Relaxed structures: Lu2CAt2

Sheets with different numbers of (0001) layers were taken from layered Lu2CAt2, stacked as in the bulk. Indices refer to the conventional cell of the ordered crystal (P-3m1). Each sheet stands free in vacuum, and its atoms and in-plane lattice relaxed.

Lu2CAt2 (P-3m1), relaxed in rVV10 (our DFT code):
{"group": "P-3m1", "cell": {"a": 3.851, "c": 10.609}, "sites": [["At", "2d", "1/3", "2/3", 0.6695], ["C", "1a", 0, 0, 0], ["Lu", "2d", "1/3", "2/3", 0.1176]]}

Lu2CAt2 (P-3m1), relaxed in r2SCAN+D3(BJ) (our DFT code):
{"group": "P-3m1", "cell": {"a": 3.813, "c": 10.574}, "sites": [["At", "2d", "1/3", "2/3", 0.6731], ["C", "1a", 0, 0, 0], ["Lu", "2d", "1/3", "2/3", 0.1173]]}

A sheet of Lu2CAt2 (P-3m1), 1 layer, relaxed in HSE06+D3 (VASP):
5
Lattice="3.8229 0 0 -1.9115 3.3107 0 0 0 20.0152" pbc="T T F"
At 0 2.207 6.533
Lu 1.911 1.104 8.758
C 0 0 10.008
Lu 0 2.207 11.257
At 1.911 1.104 13.482

A sheet of Lu2CAt2 (P-3m1), 1 layer, relaxed in rVV10 (our DFT code):
5
Lattice="3.85 0 0 -1.925 3.3342 0 0 0 20.0152" pbc="T T F"
At 0 2.223 6.502
Lu 1.925 1.111 8.76
C 0 0 10.008
Lu 0 2.223 11.255
At 1.925 1.111 13.513

A sheet of Lu2CAt2 (P-3m1), 1 layer, relaxed in r2SCAN+D3(BJ) (our DFT code):
5
Lattice="3.819 0 0 -1.9095 3.3073 0 0 0 20.0152" pbc="T T F"
At 0 2.205 6.553
Lu 1.909 1.102 8.768
C 0 0 10.008
Lu 0 2.205 11.247
At 1.909 1.102 13.462

A sheet of Lu2CAt2 (P-3m1), 2 layers, relaxed in HSE06+D3 (VASP):
10
Lattice="3.8226 0 0 -1.9113 3.3105 0 0 0 30.6246" pbc="T T F"
At 0 2.207 6.469
Lu 1.911 1.103 8.694
C 0 0 9.942
Lu 0 2.207 11.191
At 1.911 1.103 13.414
At 0 2.207 17.211
Lu 1.911 1.103 19.433
C 0 0 20.682
Lu 0 2.207 21.931
At 1.911 1.103 24.155

A sheet of Lu2CAt2 (P-3m1), 2 layers, relaxed in rVV10 (our DFT code):
10
Lattice="3.8497 0 0 -1.9248 3.3339 0 0 0 30.6246" pbc="T T F"
At 0 2.223 6.499
Lu 1.925 1.111 8.757
C 0 0 10.006
Lu 0 2.223 11.254
At 1.925 1.111 13.514
At 0 2.223 17.111
Lu 1.925 1.111 19.371
C 0 0 20.619
Lu 0 2.223 21.867
At 1.925 1.111 24.126

A sheet of Lu2CAt2 (P-3m1), 2 layers, relaxed in r2SCAN+D3(BJ) (our DFT code):
10
Lattice="3.8159 0 0 -1.908 3.3047 0 0 0 30.6246" pbc="T T F"
At 0 2.203 6.562
Lu 1.908 1.102 8.778
C 0 0 10.019
Lu 0 2.203 11.259
At 1.908 1.102 13.475
At 0 2.203 17.15
Lu 1.908 1.102 19.366
C 0 0 20.606
Lu 0 2.203 21.846
At 1.908 1.102 24.063

A sheet of Lu2CAt2 (P-3m1), 3 layers, relaxed in HSE06+D3 (VASP):
15
Lattice="3.8208 0 0 -1.9104 3.3089 0 0 0 41.234" pbc="T T F"
At 0 2.206 6.405
Lu 1.91 1.103 8.629
C 0 0 9.879
Lu 0 2.206 11.127
At 1.91 1.103 13.351
At 0 2.206 17.145
Lu 1.91 1.103 19.368
C 0 0 20.617
Lu 0 2.206 21.866
At 1.91 1.103 24.089
At 0 2.206 27.883
Lu 1.91 1.103 30.107
C 0 0 31.355
Lu 0 2.206 32.604
At 1.91 1.103 34.829

A sheet of Lu2CAt2 (P-3m1), 3 layers, relaxed in rVV10 (our DFT code):
15
Lattice="3.8503 0 0 -1.9252 3.3345 0 0 0 41.234" pbc="T T F"
At 0 2.223 6.501
Lu 1.925 1.111 8.759
C 0 0 10.006
Lu 0 2.223 11.254
At 1.925 1.111 13.514
At 0 2.223 17.11
Lu 1.925 1.111 19.37
C 0 0 20.617
Lu 0 2.223 21.864
At 1.925 1.111 24.124
At 0 2.223 27.72
Lu 1.925 1.111 29.98
C 0 0 31.228
Lu 0 2.223 32.475
At 1.925 1.111 34.733

A sheet of Lu2CAt2 (P-3m1), 3 layers, relaxed in r2SCAN+D3(BJ) (our DFT code):
15
Lattice="3.8142 0 0 -1.9071 3.3032 0 0 0 41.234" pbc="T T F"
At 0 2.202 6.57
Lu 1.907 1.101 8.788
C 0 0 10.028
Lu 0 2.202 11.268
At 1.907 1.101 13.485
At 0 2.202 17.161
Lu 1.907 1.101 19.377
C 0 0 20.617
Lu 0 2.202 21.857
At 1.907 1.101 24.073
At 0 2.202 27.749
Lu 1.907 1.101 29.966
C 0 0 31.206
Lu 0 2.202 32.446
At 1.907 1.101 34.664
